Relaxed structures from a DFT study of these cases:
- methoxo(methyl)bis(methylcyclopentadienyl)hafnium adsorbed on bare Mo(110)
- the reaction Hf(MeCp)2Me(OMe) → Hf(MeCp)2Me* + OMe* (Hf(MeCp)2Me(OMe) = methoxo(methyl)bis(methylcyclopentadienyl)hafnium) on bare Mo(110)
- the reaction Hf(MeCp)2Me(OMe) → Hf(MeCp)2(OMe)* + Me* (Hf(MeCp)2Me(OMe) = methoxo(methyl)bis(methylcyclopentadienyl)hafnium) on bare Mo(110)

They can include metastable forms and reference structures, such as a clean host or a free molecule. Learned potentials proposed many of the starting structures, and made any amorphous part.

A slab (C14H20HfMo64O), relaxed in r2SCAN+rVV10 with the first 32 atoms held:
100
Lattice="10.8912 0 0 -3.6304 10.2683 0 0 0 30" pbc="T T F"
Mo 0.908 1.284 6
Mo 3.63 1.284 6
Mo 6.353 1.284 6
Mo 9.076 1.284 6
Mo 0 3.851 6
Mo 2.723 3.851 6
Mo 5.446 3.851 6
Mo 8.168 3.851 6
Mo -0.908 6.418 6
Mo 1.815 6.418 6
Mo 4.538 6.418 6
Mo 7.261 6.418 6
Mo -1.815 8.985 6
Mo 0.908 8.985 6
Mo 3.63 8.985 6
Mo 6.353 8.985 6
Mo 0 0 8.223
Mo 2.723 0 8.223
Mo 5.446 0 8.223
Mo 8.168 0 8.223
Mo -0.908 2.567 8.223
Mo 1.815 2.567 8.223
Mo 4.538 2.567 8.223
Mo 7.261 2.567 8.223
Mo -1.815 5.134 8.223
Mo 0.908 5.134 8.223
Mo 3.63 5.134 8.223
Mo 6.353 5.134 8.223
Mo -2.723 7.701 8.223
Mo 0 7.701 8.223
Mo 2.723 7.701 8.223
Mo 5.446 7.701 8.223
Mo 6.36 1.299 10.418
Mo 8.17 3.852 10.445
Mo -0.914 6.407 10.438
Mo 0.919 8.976 10.442
Mo 3.63 8.988 10.45
Mo 0.903 1.281 10.452
Mo 3.64 1.284 10.459
Mo 9.081 1.285 10.456
Mo 0.005 3.848 10.455
Mo 2.721 3.856 10.46
Mo 5.432 3.858 10.459
Mo 1.824 6.408 10.479
Mo 4.522 6.425 10.464
Mo 7.25 6.423 10.462
Mo -1.815 8.981 10.454
Mo 6.353 8.982 10.451
Mo 6.394 5.134 12.544
Mo 2.654 0.032 12.57
Mo 8.166 0.009 12.551
Mo 4.56 2.526 12.553
Mo 1.804 2.559 12.601
Mo 7.268 2.562 12.576
Mo 9.96 2.571 12.575
Mo -1.817 5.141 12.567
Mo 0.93 5.132 12.631
Mo -2.704 7.72 12.582
Mo 0.001 7.745 12.595
Mo 1.816 10.216 12.597
Mo -3.629 10.265 12.596
Mo 3.633 5.134 12.741
Mo 2.729 7.653 12.697
Mo 5.434 7.712 12.66
C 1.49 8.589 14.378
H 0.379 8.35 14.508
H 1.496 9.745 14.504
H 6.006 8.189 14.717
H 2.348 2.867 14.811
H 0.05 5.096 14.779
O 4.108 4.829 14.852
H 4.366 2.774 15.003
H 5.817 3.752 15.287
C 4.737 3.716 15.449
H 1.787 8.413 15.435
H 3.851 9.623 15.426
H 0.786 2.457 15.544
H 6.942 5.642 15.495
Hf 3.078 6.478 15.511
C 5.27 7.911 15.492
C 0.769 5.292 15.585
C 1.755 2.917 15.748
C 4.22 8.748 15.946
C 1.588 4.317 16.204
H 0.085 7.293 16.295
C 0.724 6.436 16.436
H 2.287 2.303 16.477
H 4.523 3.684 16.522
C 6.669 5.987 16.497
C 5.5 6.908 16.469
H 7.539 6.529 16.881
H 6.504 5.125 17.143
C 3.749 8.233 17.163
C 2.135 4.902 17.365
C 1.564 6.19 17.533
C 4.53 7.081 17.479
H 2.964 8.662 17.766
H 2.809 4.414 18.055
H 4.447 6.483 18.375
H 1.725 6.846 18.373

A slab (C14H20HfMo64O), relaxed in r2SCAN+rVV10 with the first 32 atoms held:
100
Lattice="10.8912 0 0 -3.6304 10.2683 0 0 0 30" pbc="T T F"
Mo 0.908 1.284 6
Mo 3.63 1.284 6
Mo 6.353 1.284 6
Mo 9.076 1.284 6
Mo 0 3.851 6
Mo 2.723 3.851 6
Mo 5.446 3.851 6
Mo 8.168 3.851 6
Mo -0.908 6.418 6
Mo 1.815 6.418 6
Mo 4.538 6.418 6
Mo 7.261 6.418 6
Mo -1.815 8.985 6
Mo 0.908 8.985 6
Mo 3.63 8.985 6
Mo 6.353 8.985 6
Mo 0 0 8.223
Mo 2.723 0 8.223
Mo 5.446 0 8.223
Mo 8.168 0 8.223
Mo -0.908 2.567 8.223
Mo 1.815 2.567 8.223
Mo 4.538 2.567 8.223
Mo 7.261 2.567 8.223
Mo -1.815 5.134 8.223
Mo 0.908 5.134 8.223
Mo 3.63 5.134 8.223
Mo 6.353 5.134 8.223
Mo -2.723 7.701 8.223
Mo 0 7.701 8.223
Mo 2.723 7.701 8.223
Mo 5.446 7.701 8.223
Mo 9.063 1.284 10.429
Mo -0.903 6.415 10.445
Mo 1.818 6.431 10.415
Mo 7.261 6.391 10.442
Mo -1.827 8.976 10.44
Mo 3.623 8.994 10.447
Mo 0.917 1.271 10.477
Mo 3.624 1.293 10.453
Mo 6.334 1.296 10.467
Mo 0.021 3.834 10.457
Mo 2.741 3.839 10.467
Mo 5.453 3.847 10.452
Mo 8.186 3.837 10.453
Mo 4.54 6.419 10.454
Mo 0.895 8.996 10.462
Mo 6.352 8.978 10.462
Mo 3.657 5.163 12.539
Mo 7.327 2.549 12.568
Mo -0.885 2.556 12.632
Mo 0.905 5.124 12.598
Mo -1.821 5.16 12.572
Mo 6.389 5.167 12.559
Mo 0.071 7.649 12.562
Mo -2.689 7.699 12.597
Mo 2.727 7.708 12.568
Mo 5.411 7.71 12.571
Mo 7.195 10.231 12.572
Mo 4.508 10.258 12.58
Mo 4.601 2.614 12.732
Mo -0.918 10.247 12.72
Mo 1.732 10.266 12.651
Mo 1.837 2.542 12.755
C -2.561 9.278 14.266
H 0.482 4.901 14.535
H -1.553 9.73 14.601
H -0.529 2.642 14.713
C 0.6 2.686 14.659
C 1.205 4.021 14.653
H -2.541 8.241 14.691
O 4.881 2.896 14.859
H -3.308 9.821 14.872
Hf 3.728 1.271 15.175
H 5.716 4.752 15.175
H 3.605 5.592 15.299
H 2.059 8.993 15.267
H 6.83 3.379 15.367
C 5.803 3.719 15.542
H 7.398 1.102 15.554
C 1.327 1.937 15.702
C 2.115 4.12 15.76
C 1.51 9.612 15.966
C 2.886 5.338 16.096
H -0.453 8.567 16.1
H 0.915 1.048 16.164
H 2.229 6.211 16.171
C 2.133 2.891 16.413
C 0.186 9.376 16.422
C 7.084 0.922 16.589
H 5.587 3.705 16.615
C 5.669 0.456 16.668
H 7.746 0.148 16.987
H 3.439 5.229 17.03
H 7.246 1.831 17.167
C 3.504 0.104 17.37
H 2.639 2.708 17.352
C 4.643 0.945 17.51
H 2.569 0.208 17.901
H 4.733 1.788 18.181

A slab (C14H20HfMo64O), relaxed in r2SCAN+rVV10 with the first 32 atoms held:
100
Lattice="10.8912 0 0 -3.6304 10.2683 0 0 0 30" pbc="T T F"
Mo 0.908 1.284 6
Mo 3.63 1.284 6
Mo 6.353 1.284 6
Mo 9.076 1.284 6
Mo 0 3.851 6
Mo 2.723 3.851 6
Mo 5.446 3.851 6
Mo 8.168 3.851 6
Mo -0.908 6.418 6
Mo 1.815 6.418 6
Mo 4.538 6.418 6
Mo 7.261 6.418 6
Mo -1.815 8.985 6
Mo 0.908 8.985 6
Mo 3.63 8.985 6
Mo 6.353 8.985 6
Mo 0 0 8.223
Mo 2.723 0 8.223
Mo 5.446 0 8.223
Mo 8.168 0 8.223
Mo -0.908 2.567 8.223
Mo 1.815 2.567 8.223
Mo 4.538 2.567 8.223
Mo 7.261 2.567 8.223
Mo -1.815 5.134 8.223
Mo 0.908 5.134 8.223
Mo 3.63 5.134 8.223
Mo 6.353 5.134 8.223
Mo -2.723 7.701 8.223
Mo 0 7.701 8.223
Mo 2.723 7.701 8.223
Mo 5.446 7.701 8.223
Mo 0.903 1.281 10.444
Mo 6.354 1.28 10.436
Mo -0.001 3.85 10.449
Mo 2.705 3.846 10.439
Mo 8.159 3.852 10.437
Mo 4.541 6.424 10.439
Mo 0.904 8.987 10.436
Mo 3.622 1.289 10.456
Mo 9.075 1.287 10.461
Mo 5.431 3.86 10.463
Mo -0.903 6.414 10.451
Mo 1.826 6.416 10.46
Mo 7.26 6.417 10.458
Mo -1.815 8.987 10.458
Mo 3.625 8.986 10.464
Mo 6.352 8.986 10.465
Mo 5.428 0.002 12.588
Mo 8.17 0.008 12.594
Mo 4.602 2.548 12.589
Mo 7.255 2.576 12.585
Mo 9.946 2.578 12.558
Mo 6.375 5.146 12.58
Mo 9.059 5.133 12.584
Mo -0.012 7.706 12.584
Mo 2.712 7.744 12.561
Mo 5.44 7.702 12.586
Mo 8.157 7.715 12.602
Mo -0.903 10.241 12.563
Mo 7.253 10.254 12.589
Mo 1.775 2.57 12.665
Mo 3.619 5.119 12.716
Mo 0.89 5.151 12.672
H 1.994 1.786 14.558
C 3.602 3.414 14.576
C 1.316 3.982 14.7
C 2.144 5.212 14.724
C 2.257 2.834 14.908
H 4.512 2.865 14.882
C 3.565 4.859 14.853
H 0.331 3.984 15.164
H 1.778 6.121 15.189
H -0.353 1.252 15.457
H 5.531 5.247 15.625
H 4.431 6.624 15.72
C 4.493 5.537 15.819
H -2.106 9.798 16.281
C 0.04 1.177 16.467
H 9.311 3.421 16.531
C 1.02 0.255 16.907
H 4.25 5.265 16.855
Hf 2.022 2.564 17.147
H 4.318 0.971 17.157
H 4.755 2.649 17.509
C 9.474 3.038 17.541
H 0.664 5.922 17.542
C -0.361 1.98 17.564
C 4.03 1.857 17.738
O 1.941 4.337 17.829
H 8.52 2.628 17.881
H 2.287 6.331 18.137
H -1.169 3.876 18.194
C 1.476 5.6 18.203
C 1.247 0.487 18.279
C 0.403 1.558 18.685
H 4.157 1.601 18.795
H -1.679 10.231 18.905
H 1.104 5.584 19.232
H 0.344 1.981 19.678

A slab (C14H20HfMo64O), relaxed in r2SCAN+rVV10 with the first 32 atoms held:
100
Lattice="10.8912 0 0 -3.6304 10.2683 0 0 0 30" pbc="T T F"
Mo 0.908 1.284 6
Mo 3.63 1.284 6
Mo 6.353 1.284 6
Mo 9.076 1.284 6
Mo 0 3.851 6
Mo 2.723 3.851 6
Mo 5.446 3.851 6
Mo 8.168 3.851 6
Mo -0.908 6.418 6
Mo 1.815 6.418 6
Mo 4.538 6.418 6
Mo 7.261 6.418 6
Mo -1.815 8.985 6
Mo 0.908 8.985 6
Mo 3.63 8.985 6
Mo 6.353 8.985 6
Mo 0 0 8.223
Mo 2.723 0 8.223
Mo 5.446 0 8.223
Mo 8.168 0 8.223
Mo -0.908 2.567 8.223
Mo 1.815 2.567 8.223
Mo 4.538 2.567 8.223
Mo 7.261 2.567 8.223
Mo -1.815 5.134 8.223
Mo 0.908 5.134 8.223
Mo 3.63 5.134 8.223
Mo 6.353 5.134 8.223
Mo -2.723 7.701 8.223
Mo 0 7.701 8.223
Mo 2.723 7.701 8.223
Mo 5.446 7.701 8.223
Mo 0.907 1.265 10.443
Mo 0.003 3.844 10.442
Mo 2.701 3.846 10.444
Mo 8.163 3.854 10.441
Mo 4.546 6.441 10.427
Mo 7.262 6.414 10.447
Mo -1.818 8.988 10.45
Mo 3.629 1.28 10.456
Mo 6.349 1.286 10.453
Mo 9.072 1.283 10.463
Mo 5.43 3.854 10.456
Mo -0.892 6.408 10.455
Mo 1.825 6.411 10.478
Mo 0.907 8.988 10.457
Mo 3.617 8.994 10.462
Mo 6.354 8.991 10.465
Mo 0.014 0.015 12.59
Mo 2.712 0.015 12.595
Mo 5.434 0.01 12.599
Mo 1.82 2.601 12.614
Mo 4.545 2.561 12.616
Mo 7.243 2.58 12.585
Mo 9.943 2.555 12.562
Mo 6.381 5.136 12.589
Mo 9.07 5.13 12.574
Mo 3.697 5.176 12.649
Mo -2.723 7.704 12.594
Mo -0.035 7.734 12.564
Mo 2.695 7.704 12.633
Mo 5.463 7.727 12.554
Mo 4.517 10.261 12.6
Mo 0.856 5.106 12.741
C 3.247 3.717 14.509
C 1.727 3.745 14.599
C 2.608 5.969 14.631
H 0.344 5.597 14.709
C 3.758 5.075 14.791
C 1.366 5.182 14.943
H 3.789 2.88 14.968
H 2.686 6.995 15.018
H 1.205 2.935 15.135
H 5.778 4.706 15.428
H 9.446 4.003 15.505
H 5.262 6.395 15.564
C 4.933 5.358 15.679
H -1.347 6.748 15.783
C -1.127 4.065 16.542
H 4.683 5.195 16.736
C -1.476 6.622 16.862
H -0.613 1.952 17.026
H 2.334 1.808 17.148
Hf 1.295 4.501 17.106
H 8.357 6.803 17.071
C -0.699 2.981 17.343
H 3.638 2.981 17.34
C -1.079 5.254 17.315
H -0.902 7.4 17.369
C 2.6 2.762 17.618
H 2.9 7.86 17.795
O 2.274 5.911 17.914
C 2.69 7.088 18.541
C -0.37 3.491 18.619
C -0.609 4.891 18.603
H 2.601 2.592 18.702
H 3.599 6.904 19.12
H 1.915 7.461 19.218
H -0.446 5.573 19.426
H 0.008 2.919 19.453

A slab (C14H20HfMo64O), relaxed in r2SCAN+rVV10 with the first 32 atoms held:
100
Lattice="10.8912 0 0 -3.6304 10.2683 0 0 0 30" pbc="T T F"
Mo 0.908 1.284 6
Mo 3.63 1.284 6
Mo 6.353 1.284 6
Mo 9.076 1.284 6
Mo 0 3.851 6
Mo 2.723 3.851 6
Mo 5.446 3.851 6
Mo 8.168 3.851 6
Mo -0.908 6.418 6
Mo 1.815 6.418 6
Mo 4.538 6.418 6
Mo 7.261 6.418 6
Mo -1.815 8.985 6
Mo 0.908 8.985 6
Mo 3.63 8.985 6
Mo 6.353 8.985 6
Mo 0 0 8.223
Mo 2.723 0 8.223
Mo 5.446 0 8.223
Mo 8.168 0 8.223
Mo -0.908 2.567 8.223
Mo 1.815 2.567 8.223
Mo 4.538 2.567 8.223
Mo 7.261 2.567 8.223
Mo -1.815 5.134 8.223
Mo 0.908 5.134 8.223
Mo 3.63 5.134 8.223
Mo 6.353 5.134 8.223
Mo -2.723 7.701 8.223
Mo 0 7.701 8.223
Mo 2.723 7.701 8.223
Mo 5.446 7.701 8.223
Mo 9.077 1.285 10.437
Mo 8.178 3.845 10.442
Mo -0.907 6.419 10.444
Mo 1.818 6.414 10.433
Mo 4.538 6.42 10.44
Mo 7.261 6.395 10.442
Mo -1.831 8.975 10.442
Mo 3.614 8.999 10.446
Mo 0.926 1.266 10.48
Mo 3.631 1.284 10.466
Mo 6.321 1.302 10.471
Mo 0.02 3.834 10.456
Mo 2.749 3.823 10.473
Mo 5.447 3.861 10.453
Mo 0.886 9.002 10.461
Mo 6.355 8.982 10.453
Mo 0.894 5.147 12.543
Mo 6.382 5.175 12.546
Mo 0.05 7.653 12.55
Mo 2.732 7.69 12.539
Mo 10.822 0 12.607
Mo 7.324 2.563 12.553
Mo 9.973 2.569 12.566
Mo -1.797 5.149 12.587
Mo 3.626 5.16 12.572
Mo -2.685 7.701 12.59
Mo 5.416 7.719 12.567
Mo 4.553 10.259 12.561
Mo 5.372 0.012 12.709
Mo 1.882 2.543 12.744
Mo -0.946 10.26 12.742
Mo 4.612 2.625 12.752
C -2.579 9.231 14.292
H 0.976 3.278 14.495
H 2.508 9.41 14.455
H -2.577 8.182 14.688
H -1.644 9.71 14.716
O 5.038 2.871 14.829
H 3.739 5.033 14.837
H -3.418 9.731 14.816
H 5.766 4.785 15.134
H 0.087 8.433 15.196
C 1.82 9.855 15.23
Hf 3.705 1.391 15.339
H 7.614 1.4 15.332
C 1.674 2.86 15.279
H 6.948 3.484 15.348
H 2.204 5.68 15.431
C 5.902 3.76 15.509
C 3.041 5.029 15.697
C 0.624 9.222 15.706
H 0.588 0.991 15.826
C 2.568 3.668 16.04
C 1.335 1.722 16.082
C 5.945 0.42 16.276
C 7.299 1.033 16.315
H 3.592 5.487 16.521
H 8.025 0.264 16.599
H 5.682 3.744 16.583
H 7.369 1.843 17.041
C 0.333 9.745 16.971
C 2.88 2.959 17.217
C 4.994 0.404 17.312
C 2.081 1.784 17.263
H -0.507 9.466 17.586
H 3.544 3.307 17.996
H 2.043 1.082 18.08
H 5.075 0.949 18.243

A slab (C14H20HfMo64O), relaxed in r2SCAN+rVV10 with the first 32 atoms held:
100
Lattice="10.8912 0 0 -3.6304 10.2683 0 0 0 30" pbc="T T F"
Mo 0.908 1.284 6
Mo 3.63 1.284 6
Mo 6.353 1.284 6
Mo 9.076 1.284 6
Mo 0 3.851 6
Mo 2.723 3.851 6
Mo 5.446 3.851 6
Mo 8.168 3.851 6
Mo -0.908 6.418 6
Mo 1.815 6.418 6
Mo 4.538 6.418 6
Mo 7.261 6.418 6
Mo -1.815 8.985 6
Mo 0.908 8.985 6
Mo 3.63 8.985 6
Mo 6.353 8.985 6
Mo 0 0 8.223
Mo 2.723 0 8.223
Mo 5.446 0 8.223
Mo 8.168 0 8.223
Mo -0.908 2.567 8.223
Mo 1.815 2.567 8.223
Mo 4.538 2.567 8.223
Mo 7.261 2.567 8.223
Mo -1.815 5.134 8.223
Mo 0.908 5.134 8.223
Mo 3.63 5.134 8.223
Mo 6.353 5.134 8.223
Mo -2.723 7.701 8.223
Mo 0 7.701 8.223
Mo 2.723 7.701 8.223
Mo 5.446 7.701 8.223
Mo 3.629 1.288 10.441
Mo 6.345 1.293 10.448
Mo 9.057 1.28 10.439
Mo 8.167 3.847 10.444
Mo 7.265 6.414 10.441
Mo -1.811 8.989 10.445
Mo 0.912 8.979 10.437
Mo 3.632 8.99 10.448
Mo 0.898 1.286 10.457
Mo 0.001 3.85 10.466
Mo 2.713 3.857 10.472
Mo 5.414 3.864 10.472
Mo -0.892 6.412 10.46
Mo 1.839 6.409 10.457
Mo 4.536 6.421 10.451
Mo 6.357 8.986 10.456
Mo 5.466 7.743 12.545
Mo 1.816 10.261 12.542
Mo 8.157 0.014 12.585
Mo 1.876 2.515 12.624
Mo 4.499 2.551 12.638
Mo 7.29 2.581 12.578
Mo 9.928 2.595 12.611
Mo 6.392 5.14 12.567
Mo 9.012 5.201 12.576
Mo -2.717 7.706 12.603
Mo -0.009 7.685 12.569
Mo 2.703 7.713 12.585
Mo -0.918 10.23 12.561
Mo -3.622 10.26 12.572
Mo 0.937 5.08 12.717
Mo 3.651 5.197 12.768
H 0.446 2.176 14.048
H -0.291 4.018 14.108
C 0.618 3.321 14.394
H 4.645 1.64 14.624
H 3.091 7.627 14.847
O 4.042 5.331 14.86
H 6.085 5.57 15.117
H 0.057 6.393 15.234
H 5.128 7.066 15.154
H 2.114 1.021 15.288
C 4.061 2.103 15.439
C 5.131 6.007 15.449
H 0.366 3.126 15.452
H 1.772 8.597 15.524
H 6.487 3.492 15.591
Hf 2.485 4.195 15.603
C 2.537 7.864 15.781
C 2.771 1.672 15.85
C 0.722 6.048 16.016
C 1.941 6.651 16.39
H 3.273 8.335 16.435
C 4.646 2.848 16.494
H 5.082 5.939 16.54
C 6.083 3.23 16.573
H 6.656 2.366 16.925
H -0.451 4.389 16.94
C 0.447 4.991 16.927
C 2.522 2.218 17.121
H 6.263 4.052 17.266
C 3.682 2.95 17.513
C 2.456 5.914 17.488
H 1.633 2.06 17.712
C 1.508 4.924 17.844
H 3.368 6.136 18.023
H 3.827 3.456 18.456
H 1.583 4.246 18.677

A slab (C14H20HfMo64O), relaxed in r2SCAN+rVV10 with the first 32 atoms held:
100
Lattice="10.8912 0 0 -3.6304 10.2683 0 0 0 30" pbc="T T F"
Mo 0.908 1.284 6
Mo 3.63 1.284 6
Mo 6.353 1.284 6
Mo 9.076 1.284 6
Mo 0 3.851 6
Mo 2.723 3.851 6
Mo 5.446 3.851 6
Mo 8.168 3.851 6
Mo -0.908 6.418 6
Mo 1.815 6.418 6
Mo 4.538 6.418 6
Mo 7.261 6.418 6
Mo -1.815 8.985 6
Mo 0.908 8.985 6
Mo 3.63 8.985 6
Mo 6.353 8.985 6
Mo 0 0 8.223
Mo 2.723 0 8.223
Mo 5.446 0 8.223
Mo 8.168 0 8.223
Mo -0.908 2.567 8.223
Mo 1.815 2.567 8.223
Mo 4.538 2.567 8.223
Mo 7.261 2.567 8.223
Mo -1.815 5.134 8.223
Mo 0.908 5.134 8.223
Mo 3.63 5.134 8.223
Mo 6.353 5.134 8.223
Mo -2.723 7.701 8.223
Mo 0 7.701 8.223
Mo 2.723 7.701 8.223
Mo 5.446 7.701 8.223
Mo 0.892 1.278 10.439
Mo 6.338 1.287 10.449
Mo 0.006 3.859 10.447
Mo 8.189 3.862 10.425
Mo 0.904 8.972 10.446
Mo 3.607 8.981 10.436
Mo 3.623 1.275 10.459
Mo 9.077 1.288 10.454
Mo 2.743 3.842 10.46
Mo 5.421 3.867 10.458
Mo -0.903 6.423 10.455
Mo 1.831 6.399 10.476
Mo 4.53 6.421 10.45
Mo 7.261 6.422 10.451
Mo -1.814 8.986 10.456
Mo 6.341 8.983 10.461
Mo 2.682 0.025 12.587
Mo 5.472 0.012 12.613
Mo 8.183 0.006 12.604
Mo 9.943 2.542 12.622
Mo 1.8 2.553 12.624
Mo 7.196 2.62 12.559
Mo -1.808 5.118 12.564
Mo 0.896 5.074 12.6
Mo 6.353 5.181 12.552
Mo -2.721 7.701 12.588
Mo -0.003 7.692 12.578
Mo 2.712 7.738 12.575
Mo 5.461 7.717 12.566
Mo -3.602 10.251 12.615
Mo 4.514 2.564 12.752
Mo 3.638 5.175 12.756
C 9.654 0.791 14.333
H 7.155 2.192 14.483
H 5.556 0.302 14.625
C 5.097 1.349 14.617
C 6.049 2.465 14.602
H 8.685 0.367 14.707
H 9.676 1.829 14.738
H 10.432 0.224 14.883
O 3.574 5.376 14.891
Hf 2.675 3.56 15.187
H -0.496 3.938 15.308
H 6.376 5.3 15.266
H 3.037 7.325 15.339
H 4.781 6.976 15.361
H 0.763 6.661 15.468
C 3.793 6.573 15.609
C 4.175 1.623 15.729
C 5.779 3.304 15.743
C 0.313 3.809 16.014
H 7.606 4.36 16.081
C 6.526 4.54 16.055
H 3.541 0.855 16.154
H 0.487 1.589 16.225
C 4.717 2.744 16.448
C 0.813 2.576 16.512
C 0.681 6.32 16.507
C 1.005 4.869 16.651
H 3.736 6.38 16.684
H -0.352 6.503 16.813
H 6.216 4.981 17.005
H 1.33 6.939 17.125
C 1.825 2.872 17.444
H 4.391 3.098 17.416
C 1.961 4.281 17.516
H 2.4 2.146 18
H 2.644 4.823 18.155

A slab (C14H20HfMo64O), relaxed in r2SCAN+rVV10 with the first 32 atoms held:
100
Lattice="10.8912 0 0 -3.6304 10.2683 0 0 0 30" pbc="T T F"
Mo 0.908 1.284 6
Mo 3.63 1.284 6
Mo 6.353 1.284 6
Mo 9.076 1.284 6
Mo 0 3.851 6
Mo 2.723 3.851 6
Mo 5.446 3.851 6
Mo 8.168 3.851 6
Mo -0.908 6.418 6
Mo 1.815 6.418 6
Mo 4.538 6.418 6
Mo 7.261 6.418 6
Mo -1.815 8.985 6
Mo 0.908 8.985 6
Mo 3.63 8.985 6
Mo 6.353 8.985 6
Mo 0 0 8.223
Mo 2.723 0 8.223
Mo 5.446 0 8.223
Mo 8.168 0 8.223
Mo -0.908 2.567 8.223
Mo 1.815 2.567 8.223
Mo 4.538 2.567 8.223
Mo 7.261 2.567 8.223
Mo -1.815 5.134 8.223
Mo 0.908 5.134 8.223
Mo 3.63 5.134 8.223
Mo 6.353 5.134 8.223
Mo -2.723 7.701 8.223
Mo 0 7.701 8.223
Mo 2.723 7.701 8.223
Mo 5.446 7.701 8.223
Mo 3.625 1.294 10.44
Mo 9.062 1.283 10.427
Mo 5.452 3.847 10.448
Mo 1.815 6.438 10.424
Mo 7.264 6.396 10.445
Mo -1.823 8.977 10.438
Mo 3.632 8.996 10.44
Mo 0.915 1.263 10.469
Mo 6.334 1.298 10.463
Mo 0.021 3.835 10.459
Mo 2.732 3.847 10.473
Mo 8.188 3.837 10.454
Mo -0.903 6.415 10.451
Mo 4.541 6.417 10.459
Mo 0.892 9.003 10.466
Mo 6.351 8.974 10.463
Mo 3.683 5.131 12.548
Mo -0.876 2.565 12.63
Mo 7.321 2.561 12.568
Mo -1.81 5.168 12.582
Mo 6.398 5.157 12.558
Mo -2.686 7.704 12.605
Mo 0.044 7.66 12.58
Mo 2.733 7.709 12.59
Mo 5.403 7.705 12.574
Mo 7.186 10.237 12.573
Mo 1.749 10.264 12.602
Mo 4.515 10.253 12.577
Mo 1.862 2.512 12.697
Mo 4.6 2.583 12.741
Mo 0.913 5.13 12.681
Mo -0.919 10.262 12.743
H 1.321 6.82 13.729
C -2.569 9.305 14.262
C 1.342 3.989 14.438
C 0.595 2.743 14.61
H -0.549 2.819 14.592
H -1.534 9.745 14.581
H -2.54 8.267 14.687
O 4.878 2.759 14.875
H -3.273 9.857 14.906
H 3.897 5.334 15.009
H 5.973 4.475 15.204
Hf 3.467 1.355 15.282
H 6.903 2.96 15.269
H 7.001 0.618 15.361
C 5.941 3.426 15.524
H 1.197 8.738 15.496
C 2.204 4.115 15.574
C 1.111 2.085 15.822
C 3.142 5.238 15.813
H 2.614 6.196 15.833
C 0.874 9.514 16.176
C 6.784 0.443 16.423
H 0.569 1.319 16.364
C 2 3.025 16.434
H 5.801 3.388 16.608
H -1.236 8.944 16.626
C 5.322 0.288 16.684
H 3.696 5.119 16.747
H 3.679 9.794 16.698
C -0.406 9.616 16.78
H 7.21 1.264 17
H 2.408 2.957 17.434
C 3.235 0.465 17.636
C 4.52 1.056 17.567
H 4.85 1.92 18.126
H 2.405 0.807 18.235

A slab (C14H20HfMo64O), relaxed in r2SCAN+rVV10 with the first 32 atoms held:
100
Lattice="10.8912 0 0 -3.6304 10.2683 0 0 0 30" pbc="T T F"
Mo 0.908 1.284 6
Mo 3.63 1.284 6
Mo 6.353 1.284 6
Mo 9.076 1.284 6
Mo 0 3.851 6
Mo 2.723 3.851 6
Mo 5.446 3.851 6
Mo 8.168 3.851 6
Mo -0.908 6.418 6
Mo 1.815 6.418 6
Mo 4.538 6.418 6
Mo 7.261 6.418 6
Mo -1.815 8.985 6
Mo 0.908 8.985 6
Mo 3.63 8.985 6
Mo 6.353 8.985 6
Mo 0 0 8.223
Mo 2.723 0 8.223
Mo 5.446 0 8.223
Mo 8.168 0 8.223
Mo -0.908 2.567 8.223
Mo 1.815 2.567 8.223
Mo 4.538 2.567 8.223
Mo 7.261 2.567 8.223
Mo -1.815 5.134 8.223
Mo 0.908 5.134 8.223
Mo 3.63 5.134 8.223
Mo 6.353 5.134 8.223
Mo -2.723 7.701 8.223
Mo 0 7.701 8.223
Mo 2.723 7.701 8.223
Mo 5.446 7.701 8.223
Mo 3.63 1.287 10.444
Mo 9.058 1.282 10.414
Mo 5.456 3.872 10.447
Mo 1.823 6.426 10.408
Mo 7.282 6.409 10.41
Mo -1.83 8.977 10.433
Mo 3.618 8.993 10.443
Mo 0.91 1.272 10.465
Mo 6.346 1.288 10.463
Mo 0.031 3.831 10.466
Mo 8.178 3.85 10.456
Mo 2.717 3.863 10.488
Mo -0.888 6.405 10.466
Mo 4.542 6.413 10.46
Mo 0.898 8.99 10.462
Mo 6.351 8.979 10.456
Mo 7.362 2.504 12.595
Mo -0.893 2.574 12.612
Mo 6.389 5.126 12.588
Mo 3.56 5.21 12.623
Mo 8.996 5.193 12.577
Mo 0.073 7.64 12.554
Mo -2.713 7.701 12.596
Mo 2.731 7.697 12.565
Mo 5.418 7.728 12.556
Mo 4.524 10.262 12.571
Mo 7.205 10.252 12.585
Mo 5.396 0.047 12.698
Mo 4.593 2.603 12.663
Mo 0.953 5.103 12.743
Mo -0.928 10.223 12.676
Mo 1.862 2.492 12.76
O 4.963 4.442 14.025
C -2.557 9.292 14.288
C 0.437 3.314 14.433
H -0.602 2.872 14.605
H -1.527 9.691 14.615
H -2.585 8.253 14.708
Hf 3.65 1.346 14.897
C 0.576 4.712 14.916
H -3.286 9.873 14.887
C 1.536 2.524 15.119
H -0.323 5.3 15.118
H 2.484 9.521 15.145
H 7.289 1.947 15.363
C 5.243 4.753 15.393
H 1.183 1.574 15.547
H 6.322 4.691 15.557
H 4.893 5.766 15.606
C 1.788 10.051 15.793
C 1.646 4.739 15.894
H 2.477 6.701 15.916
H 0.071 8.639 15.917
H 4.732 4.035 16.039
C 2.156 3.482 16.052
C 0.528 9.565 16.233
C 6.966 1.776 16.399
C 5.689 1.008 16.461
C 2.057 5.969 16.618
H 2.883 3.225 16.813
H 7.77 1.215 16.885
H 6.879 2.742 16.898
C 3.621 0.239 17.14
H 1.2 6.453 17.094
C 4.566 1.295 17.273
H 2.804 5.758 17.385
H 2.675 0.164 17.657
H 4.474 2.149 17.929
